Relaxed surfaces of YBi2CuBr2O4 (I-4m2)

Miller indices refer to the conventional cell with roughly a = 3.9 Å, c = 24.4 Å. A slab's termination, or an adsorbate's site, needn't be the most stable one. Unless it was free, the lattice is the bulk crystal's, which may come from another functional.

A (001) slab (4 Bi, 4 Br, 2 Cu, 8 O and 2 Y atoms), relaxed in r2SCAN:
20
Lattice="5.483 0 0 0 5.483 0 0 0 27.5949" pbc="T T F"
Cu 1.371 1.371 8.936
Br 5.291 2.933 9.002
Br 2.933 5.292 9.002
Bi 5.482 0 11.316
Bi 2.743 2.741 11.316
O 1.371 1.371 12.431
O 4.112 1.371 12.409
O 1.371 4.112 12.407
O 4.112 4.112 12.428
Y 2.739 0 13.797
Y 0.003 2.741 13.797
O 1.371 1.371 15.188
O 4.112 1.371 15.167
O 1.371 4.112 15.164
O 4.112 4.112 15.185
Bi 5.482 0 16.279
Bi 2.743 2.742 16.279
Br 2.933 0.191 18.593
Br 5.291 2.55 18.593
Cu 1.371 4.112 18.659

A (001) slab with CO added as an adsorbate (8 Bi, 8 Br, 1 C, 4 Cu, 17 O and 4 Y atoms), relaxed in r2SCAN with the first 22 atoms held:
42
Lattice="5.483 5.483 0 -5.483 5.483 0 0 0 27.5949" pbc="T T F"
Cu 1.371 1.371 7.686
Cu 1.371 6.854 7.686
Br -0.192 2.933 7.752
Br -2.55 5.292 7.752
Br 2.933 5.292 7.752
Br -0.192 8.416 7.752
Bi -2.74 2.741 10.066
Bi -0.001 5.483 10.066
Bi 5.482 5.483 10.066
Bi -2.74 8.224 10.066
O -1.371 1.371 11.159
O 1.371 1.371 11.181
O -4.112 4.112 11.157
O -1.371 4.112 11.178
O 1.371 4.112 11.157
O 4.112 4.112 11.178
O -1.371 6.854 11.159
O 1.371 6.854 11.181
Y 0.003 2.741 12.547
Y -2.744 5.483 12.547
Y 2.739 5.483 12.547
Y 0.003 8.224 12.547
O -1.371 1.372 13.917
O 1.376 1.379 13.93
O -4.111 4.111 13.911
O -1.362 4.115 13.933
O 1.371 4.112 13.927
O 4.104 4.108 13.927
O 1.368 6.846 13.937
O -1.368 6.851 13.922
Bi -2.752 2.753 15.044
Bi 0.001 5.48 15.023
Bi 5.481 5.484 15.022
Bi -2.734 8.217 15.028
Br -2.757 5.448 17.111
Br 0.029 8.234 17.121
Br -0.177 2.536 17.418
Cu 1.398 4.083 17.445
Br 2.942 5.662 17.43
Cu 0.886 10.077 18.352
C 0.279 10.683 19.924
O 5.356 5.598 20.904

A (001) slab (8 Bi, 8 Br, 4 Cu, 16 O and 4 Y atoms), relaxed in r2SCAN with the first 22 atoms held:
40
Lattice="5.483 5.483 0 -5.483 5.483 0 0 0 27.5949" pbc="T T F"
Cu 1.371 1.371 7.686
Cu 1.371 6.854 7.686
Br -0.192 2.933 7.752
Br -2.55 5.292 7.752
Br 2.933 5.292 7.752
Br -0.192 8.416 7.752
Bi -2.74 2.741 10.066
Bi -0.001 5.483 10.066
Bi 5.482 5.483 10.066
Bi -2.74 8.224 10.066
O -1.371 1.371 11.159
O 1.371 1.371 11.181
O -4.112 4.112 11.157
O -1.371 4.112 11.178
O 1.371 4.112 11.157
O 4.112 4.112 11.178
O -1.371 6.854 11.159
O 1.371 6.854 11.181
Y 0.003 2.741 12.547
Y -2.744 5.483 12.547
Y 2.739 5.483 12.547
Y 0.003 8.224 12.547
O -1.371 1.37 13.918
O 1.37 1.372 13.939
O -4.112 4.112 13.913
O -1.371 4.111 13.936
O 1.371 4.113 13.914
O 4.112 4.111 13.936
O -1.371 6.853 13.918
O 1.371 6.855 13.939
Bi -2.743 2.744 15.03
Bi 0 5.482 15.028
Bi 5.479 5.485 15.029
Bi -2.739 8.224 15.031
Br -0.193 2.546 17.348
Br -2.546 5.675 17.347
Br 2.93 5.671 17.341
Br -0.191 8.037 17.344
Cu -4.121 4.125 17.404
Cu 1.366 4.111 17.412

A (001) slab (8 Bi, 8 Br, 4 Cu, 16 O and 4 Y atoms), relaxed in HSE06+D4 with the first 22 atoms held:
40
Lattice="5.483 5.483 0 -5.483 5.483 0 0 0 27.5949" pbc="T T F"
Cu 1.371 1.371 7.686
Cu 1.371 6.854 7.686
Br -0.192 2.933 7.752
Br -2.55 5.292 7.752
Br 2.933 5.292 7.752
Br -0.192 8.416 7.752
Bi -2.74 2.741 10.066
Bi -0.001 5.483 10.066
Bi 5.482 5.483 10.066
Bi -2.74 8.224 10.066
O -1.371 1.371 11.159
O 1.371 1.371 11.181
O -4.112 4.112 11.157
O -1.371 4.112 11.178
O 1.371 4.112 11.157
O 4.112 4.112 11.178
O -1.371 6.854 11.159
O 1.371 6.854 11.181
Y 0.003 2.741 12.547
Y -2.744 5.483 12.547
Y 2.739 5.483 12.547
Y 0.003 8.224 12.547
O -1.371 1.371 13.899
O 1.371 1.371 13.914
O -4.112 4.112 13.896
O -1.371 4.112 13.91
O 1.371 4.112 13.896
O 4.112 4.112 13.91
O -1.371 6.854 13.899
O 1.371 6.854 13.914
Bi -2.738 2.74 14.982
Bi -0.003 5.485 14.982
Bi 5.479 5.485 14.982
Bi -2.738 8.223 14.982
Br -0.191 2.549 17.228
Br -2.551 5.676 17.228
Br 2.932 5.676 17.228
Br -0.191 8.032 17.228
Cu -4.112 4.112 17.443
Cu 1.371 4.112 17.443

A (001) slab with CO added as an adsorbate (8 Bi, 8 Br, 1 C, 4 Cu, 17 O and 4 Y atoms), relaxed in HSE06+D4 with the first 22 atoms held:
42
Lattice="5.483 5.483 0 -5.483 5.483 0 0 0 27.5949" pbc="T T F"
Cu 1.371 1.371 7.686
Cu 1.371 6.854 7.686
Br -0.192 2.933 7.752
Br -2.55 5.292 7.752
Br 2.933 5.292 7.752
Br -0.192 8.416 7.752
Bi -2.74 2.741 10.066
Bi -0.001 5.483 10.066
Bi 5.482 5.483 10.066
Bi -2.74 8.224 10.066
O -1.371 1.371 11.159
O 1.371 1.371 11.181
O -4.112 4.112 11.157
O -1.371 4.112 11.178
O 1.371 4.112 11.157
O 4.112 4.112 11.178
O -1.371 6.854 11.159
O 1.371 6.854 11.181
Y 0.003 2.741 12.547
Y -2.744 5.483 12.547
Y 2.739 5.483 12.547
Y 0.003 8.224 12.547
O -1.372 1.372 13.9
O 1.378 1.379 13.91
O -4.112 4.112 13.892
O -1.363 4.118 13.913
O 1.371 4.112 13.913
O 4.104 4.107 13.908
O 1.367 6.846 13.917
O -1.369 6.851 13.905
Bi -0.001 0.001 14.979
Bi -2.754 2.755 15.004
Bi -0.002 5.481 14.978
Bi -2.73 8.212 14.987
Br -2.738 5.455 17.019
Br 0.019 8.208 17.021
Br -0.163 2.56 17.291
Br 2.966 5.687 17.34
Cu 1.417 4.107 17.46
Cu 0.864 10.087 18.208
C -5.309 5.309 19.748
O -0.256 0.268 20.688
